Relaxed structures from a DFT study of cyclo[C(CHCH3)CHCHCHCH] adsorbed on Ni-terminated δ-Ni2Si(100) (axes b < a < c)

They can include metastable forms and reference structures, such as a clean host or a free molecule. Learned potentials proposed many of the starting structures, and made any amorphous part.

A slab (C7H8Ni48Si24), relaxed in rev-vdW-DF2 with the first 32 atoms held:
87
Lattice="10.2355 0 0 -0.551 10.2207 0 0 0 25" pbc="T T F"
Ni 0.311 1.679 6
Ni 7.85 4.234 6
Ni 5.154 6.789 6
Ni 2.457 9.344 6
Ni 4.737 0.949 6.646
Ni 2.041 3.504 6.646
Ni 9.58 6.059 6.646
Ni 6.883 8.614 6.646
Si 9.008 0.055 6.872
Si 6.311 2.61 6.872
Si 3.615 5.165 6.872
Si 0.918 7.72 6.872
Si 2.542 1.332 7.232
Si -0.155 3.887 7.232
Si 7.384 6.443 7.232
Si 4.687 8.998 7.232
Ni 8.507 2.226 7.459
Ni 5.81 4.782 7.459
Ni 3.114 7.337 7.459
Ni 0.417 9.892 7.459
Ni 6.777 0.401 8.104
Ni 4.081 2.956 8.104
Ni 1.384 5.511 8.104
Ni 8.923 8.067 8.104
Ni 0.762 2.154 8.508
Ni 8.3 4.709 8.508
Ni 5.604 7.264 8.508
Ni 2.907 9.819 8.508
Ni 9.268 0.329 9.154
Ni 6.571 2.884 9.154
Ni 3.874 5.439 9.154
Ni 1.178 7.994 9.154
Si 9.853 6.318 9.335
Si 7.124 8.875 9.252
Si 4.984 1.232 9.354
Si 2.303 3.778 9.367
Si 8.761 2.493 9.716
Si 0.661 10.148 9.735
Si 6.052 5.012 9.807
Si 3.338 7.592 9.806
Ni 7.632 6.686 9.893
Ni 4.917 9.258 9.921
Ni 2.777 1.579 9.956
Ni 0.084 4.137 9.958
Ni 4.484 3.412 10.534
Ni 1.817 5.945 10.531
Ni 7.164 0.976 10.591
Ni 9.444 8.462 10.596
Ni 0.321 1.693 11.021
Ni 7.894 4.105 11.142
Ni 5.182 6.812 11.063
Ni 2.352 9.384 11.119
Ni 6.85 8.576 11.456
Ni 4.73 0.885 11.595
Ni 2.011 3.464 11.6
Ni 9.536 6.044 11.573
Si 8.965 0.011 11.661
Si 6.275 2.515 12.213
Ni 5.775 4.731 12.242
Si 7.35 6.387 12.19
Ni 3.081 7.297 12.236
Si 0.842 7.675 12.227
Si 2.517 1.288 12.282
Si -0.184 3.856 12.277
Si 3.537 5.074 12.316
Si 4.669 8.959 12.254
Ni 0.259 9.905 12.531
Ni 8.592 2.07 12.599
Ni 4.06 2.884 12.888
Ni 1.329 5.482 12.88
Ni 6.856 0.258 12.951
Ni 8.784 8.04 12.967
C 9.442 1.252 14.405
C 9.471 10.122 14.39
C 8.028 1.133 14.667
H 10.045 2.116 14.684
C 8.375 9.184 14.681
H 0.221 9.949 14.846
C 7.125 9.956 14.752
C 8.535 7.799 14.965
H 7.421 1.94 15.076
H 6.444 7.216 15.081
H 9.546 7.483 15.254
H 6.264 9.595 15.317
H 7.596 5.906 15.414
C 7.413 6.982 15.548
H 7.318 7.172 16.633

A slab (C7H8Ni48Si24), relaxed in rev-vdW-DF2 with the first 32 atoms held:
87
Lattice="10.2355 0 0 -0.551 10.2207 0 0 0 25" pbc="T T F"
Ni 0.311 1.679 6
Ni 7.85 4.234 6
Ni 5.154 6.789 6
Ni 2.457 9.344 6
Ni 4.737 0.949 6.646
Ni 2.041 3.504 6.646
Ni 9.58 6.059 6.646
Ni 6.883 8.614 6.646
Si 9.008 0.055 6.872
Si 6.311 2.61 6.872
Si 3.615 5.165 6.872
Si 0.918 7.72 6.872
Si 2.542 1.332 7.232
Si -0.155 3.887 7.232
Si 7.384 6.443 7.232
Si 4.687 8.998 7.232
Ni 8.507 2.226 7.459
Ni 5.81 4.782 7.459
Ni 3.114 7.337 7.459
Ni 0.417 9.892 7.459
Ni 6.777 0.401 8.104
Ni 4.081 2.956 8.104
Ni 1.384 5.511 8.104
Ni 8.923 8.067 8.104
Ni 0.762 2.154 8.508
Ni 8.3 4.709 8.508
Ni 5.604 7.264 8.508
Ni 2.907 9.819 8.508
Ni 9.268 0.329 9.154
Ni 6.571 2.884 9.154
Ni 3.874 5.439 9.154
Ni 1.178 7.994 9.154
Si 5.005 1.211 9.342
Si 2.299 3.773 9.302
Si 9.83 6.34 9.319
Si 7.137 8.89 9.352
Si 3.359 7.599 9.714
Si 8.749 2.473 9.781
Si 6.041 5.025 9.786
Si 0.653 10.134 9.795
Ni 2.78 1.575 9.894
Ni 0.101 4.159 9.915
Ni 7.61 6.692 9.927
Ni 4.923 9.245 9.947
Ni 7.21 0.842 10.53
Ni 9.314 8.537 10.524
Ni 4.528 3.341 10.573
Ni 1.828 6.054 10.643
Ni 0.364 1.749 11.043
Ni 7.912 4.271 11.037
Ni 5.103 6.834 11.056
Ni 2.501 9.255 11.099
Ni 2.037 3.521 11.538
Ni 9.568 6.04 11.544
Ni 4.673 0.918 11.578
Ni 6.847 8.574 11.585
Si 3.596 5.151 11.899
Si 0.863 7.683 12.121
Si 2.509 1.344 12.194
Ni 8.491 2.189 12.225
Si 6.255 2.513 12.172
Si -0.172 3.872 12.239
Ni 5.816 4.745 12.194
Ni 0.38 9.891 12.213
Si 7.376 6.423 12.263
Si 4.654 8.969 12.274
Si 8.377 10.191 12.294
Ni 3.107 7.286 12.666
Ni 6.727 0.359 12.876
Ni 8.907 8.021 12.871
Ni 4.086 3.024 13.016
Ni 1.315 5.453 13.005
H 3.885 1.973 14.489
C 3.75 6.576 14.644
H 4.744 7.011 14.738
C 2.519 7.287 14.704
C 4.44 4.136 14.791
H 5.483 4.466 14.839
C 3.473 5.162 14.826
C 2.03 5.014 14.941
C 1.442 6.307 14.895
H 2.41 8.349 14.924
H 0.441 6.566 15.237
C 4.161 2.748 15.293
H 1.528 4.106 15.273
H 5.046 2.311 15.773
H 3.295 2.714 15.969

A slab (C7H8Ni48Si24), relaxed in rev-vdW-DF2 with the first 32 atoms held:
87
Lattice="10.2355 0 0 -0.551 10.2207 0 0 0 25" pbc="T T F"
Ni 0.311 1.679 6
Ni 7.85 4.234 6
Ni 5.154 6.789 6
Ni 2.457 9.344 6
Ni 4.737 0.949 6.646
Ni 2.041 3.504 6.646
Ni 9.58 6.059 6.646
Ni 6.883 8.614 6.646
Si 9.008 0.055 6.872
Si 6.311 2.61 6.872
Si 3.615 5.165 6.872
Si 0.918 7.72 6.872
Si 2.542 1.332 7.232
Si -0.155 3.887 7.232
Si 7.384 6.443 7.232
Si 4.687 8.998 7.232
Ni 8.507 2.226 7.459
Ni 5.81 4.782 7.459
Ni 3.114 7.337 7.459
Ni 0.417 9.892 7.459
Ni 6.777 0.401 8.104
Ni 4.081 2.956 8.104
Ni 1.384 5.511 8.104
Ni 8.923 8.067 8.104
Ni 0.762 2.154 8.508
Ni 8.3 4.709 8.508
Ni 5.604 7.264 8.508
Ni 2.907 9.819 8.508
Ni 9.268 0.329 9.154
Ni 6.571 2.884 9.154
Ni 3.874 5.439 9.154
Ni 1.178 7.994 9.154
Si 5.009 1.207 9.331
Si 2.282 3.762 9.253
Si 9.826 6.342 9.353
Si 7.145 8.888 9.366
Si 6.055 5.039 9.732
Si 3.367 7.603 9.718
Si 8.733 2.482 9.806
Si 0.658 10.123 9.806
Ni 2.788 1.574 9.903
Ni 0.076 4.148 9.919
Ni 7.62 6.69 9.956
Ni 4.927 9.247 9.956
Ni 7.212 0.834 10.531
Ni 9.327 8.522 10.534
Ni 4.598 3.356 10.594
Ni 1.77 6.083 10.586
Ni 5.166 6.802 11.022
Ni 0.345 1.703 11.065
Ni 7.743 4.275 11.119
Ni 2.502 9.222 11.138
Ni 2.013 3.464 11.458
Ni 4.697 0.935 11.567
Ni 9.574 5.995 11.595
Ni 6.855 8.575 11.6
Si 3.572 5.124 11.665
Si 2.513 1.274 12.213
Ni 8.477 2.187 12.233
Si 6.24 2.57 12.203
Si -0.171 3.849 12.249
Si 0.883 7.627 12.209
Ni 0.383 9.842 12.241
Si 7.361 6.4 12.282
Si 4.66 8.97 12.275
Si 8.382 10.184 12.316
Ni 5.65 4.799 12.539
Ni 3.196 7.188 12.588
Ni 6.726 0.374 12.876
Ni 1.472 5.371 12.947
Ni 8.904 7.994 12.887
Ni 3.955 2.921 12.967
C 4.634 5.053 14.403
C 3.985 6.373 14.418
C 3.586 4.059 14.674
C 2.297 4.767 14.732
C 2.574 6.178 14.674
H 4.539 7.26 14.727
H 5.631 4.94 14.85
C 3.778 2.677 14.966
H 1.927 6.952 15.088
H 2.866 2.142 15.253
H 5.94 2.675 15.273
H 1.445 4.337 15.261
H 5.174 1.077 15.372
C 5.037 2.144 15.604
H 4.971 2.239 16.704

A slab (C7H8Ni48Si24), relaxed in rev-vdW-DF2 with the first 32 atoms held:
87
Lattice="10.2355 0 0 -0.551 10.2207 0 0 0 25" pbc="T T F"
Ni 0.311 1.679 6
Ni 7.85 4.234 6
Ni 5.154 6.789 6
Ni 2.457 9.344 6
Ni 4.737 0.949 6.646
Ni 2.041 3.504 6.646
Ni 9.58 6.059 6.646
Ni 6.883 8.614 6.646
Si 9.008 0.055 6.872
Si 6.311 2.61 6.872
Si 3.615 5.165 6.872
Si 0.918 7.72 6.872
Si 2.542 1.332 7.232
Si -0.155 3.887 7.232
Si 7.384 6.443 7.232
Si 4.687 8.998 7.232
Ni 8.507 2.226 7.459
Ni 5.81 4.782 7.459
Ni 3.114 7.337 7.459
Ni 0.417 9.892 7.459
Ni 6.777 0.401 8.104
Ni 4.081 2.956 8.104
Ni 1.384 5.511 8.104
Ni 8.923 8.067 8.104
Ni 0.762 2.154 8.508
Ni 8.3 4.709 8.508
Ni 5.604 7.264 8.508
Ni 2.907 9.819 8.508
Ni 9.268 0.329 9.154
Ni 6.571 2.884 9.154
Ni 3.874 5.439 9.154
Ni 1.178 7.994 9.154
Si 9.851 6.317 9.33
Si 7.125 8.873 9.253
Si 4.984 1.232 9.352
Si 2.303 3.777 9.366
Si 8.76 2.491 9.719
Si 0.661 10.149 9.732
Si 6.051 5.012 9.806
Si 3.339 7.591 9.806
Ni 7.63 6.684 9.902
Ni 4.918 9.258 9.918
Ni 2.777 1.579 9.956
Ni 0.084 4.136 9.955
Ni 4.485 3.411 10.534
Ni 1.819 5.943 10.531
Ni 7.161 0.971 10.587
Ni 9.44 8.466 10.593
Ni 0.324 1.69 11.024
Ni 7.894 4.111 11.138
Ni 5.186 6.812 11.065
Ni 2.348 9.384 11.121
Ni 6.854 8.574 11.456
Ni 4.73 0.884 11.594
Ni 2.011 3.463 11.599
Ni 9.539 6.044 11.565
Si 8.965 0.013 11.666
Si 6.274 2.514 12.21
Ni 5.775 4.73 12.242
Si 7.354 6.382 12.211
Ni 3.083 7.296 12.234
Si 0.846 7.679 12.202
Si 4.669 8.958 12.247
Si 2.516 1.288 12.283
Si -0.184 3.858 12.275
Si 3.538 5.072 12.315
Ni 0.254 9.907 12.541
Ni 8.586 2.076 12.584
Ni 6.862 0.257 12.948
Ni 4.059 2.882 12.886
Ni 1.332 5.483 12.876
Ni 8.796 8.027 12.966
C 9.343 1.248 14.422
C 9.456 10.156 14.405
C 7.935 1.037 14.685
H 9.888 2.141 14.733
C 8.419 9.15 14.677
C 7.123 9.845 14.738
H 0.222 10.051 14.844
C 8.624 7.769 14.962
H 7.281 1.804 15.099
H 7.716 7.225 15.248
H 0.551 7.785 15.269
H 6.272 9.4 15.255
H -0.199 6.178 15.356
C -0.347 7.242 15.597
H 9.821 7.327 16.698

A slab (C7H8Ni48Si24), relaxed in rev-vdW-DF2 with the first 32 atoms held:
87
Lattice="10.2355 0 0 -0.551 10.2207 0 0 0 25" pbc="T T F"
Ni 0.311 1.679 6
Ni 7.85 4.234 6
Ni 5.154 6.789 6
Ni 2.457 9.344 6
Ni 4.737 0.949 6.646
Ni 2.041 3.504 6.646
Ni 9.58 6.059 6.646
Ni 6.883 8.614 6.646
Si 9.008 0.055 6.872
Si 6.311 2.61 6.872
Si 3.615 5.165 6.872
Si 0.918 7.72 6.872
Si 2.542 1.332 7.232
Si -0.155 3.887 7.232
Si 7.384 6.443 7.232
Si 4.687 8.998 7.232
Ni 8.507 2.226 7.459
Ni 5.81 4.782 7.459
Ni 3.114 7.337 7.459
Ni 0.417 9.892 7.459
Ni 6.777 0.401 8.104
Ni 4.081 2.956 8.104
Ni 1.384 5.511 8.104
Ni 8.923 8.067 8.104
Ni 0.762 2.154 8.508
Ni 8.3 4.709 8.508
Ni 5.604 7.264 8.508
Ni 2.907 9.819 8.508
Ni 9.268 0.329 9.154
Ni 6.571 2.884 9.154
Ni 3.874 5.439 9.154
Ni 1.178 7.994 9.154
Si 4.985 1.232 9.335
Si 9.848 6.322 9.345
Si 7.137 8.881 9.257
Si 2.299 3.778 9.35
Si 8.731 2.47 9.774
Si 6.034 5.025 9.791
Si 3.34 7.574 9.793
Si 0.647 10.129 9.777
Ni 2.774 1.581 9.937
Ni 0.079 4.131 9.938
Ni 7.624 6.69 9.895
Ni 4.92 9.252 9.887
Ni 4.5 3.405 10.539
Ni 1.809 5.952 10.539
Ni 7.15 0.863 10.589
Ni 9.377 8.459 10.581
Ni 0.352 1.72 11.046
Ni 7.885 4.277 11.036
Ni 2.494 9.389 11.044
Ni 5.182 6.827 11.081
Ni 6.865 8.598 11.455
Ni 4.733 0.921 11.577
Ni 2.029 3.494 11.582
Ni 9.539 6.047 11.59
Si 8.981 0.033 11.894
Ni 8.48 2.218 12.218
Si 6.24 2.534 12.223
Ni 5.785 4.75 12.242
Si 7.36 6.426 12.2
Ni 3.067 7.319 12.249
Si 0.824 7.637 12.245
Si 4.66 8.972 12.18
Ni 0.409 9.865 12.239
Si 2.532 1.326 12.266
Si -0.164 3.879 12.272
Si 3.549 5.106 12.308
Ni 4.048 2.925 12.9
Ni 1.343 5.479 12.903
Ni 6.769 0.285 12.993
Ni 8.777 8.14 12.978
C 7.659 8.542 14.754
C 7.097 9.913 14.822
C 6.267 0.007 14.943
C 8.778 0.582 15.046
H 7.044 7.664 14.952
C 9.054 8.643 14.986
H 5.046 9.366 15.049
H 8.713 1.666 15.125
C 9.382 10.051 15.124
H 0.703 0.219 15.28
H 4.753 1.504 15.304
H 9.7 7.829 15.317
H 6.413 2.132 15.411
C 5.778 1.261 15.623
H 5.762 1.111 16.718
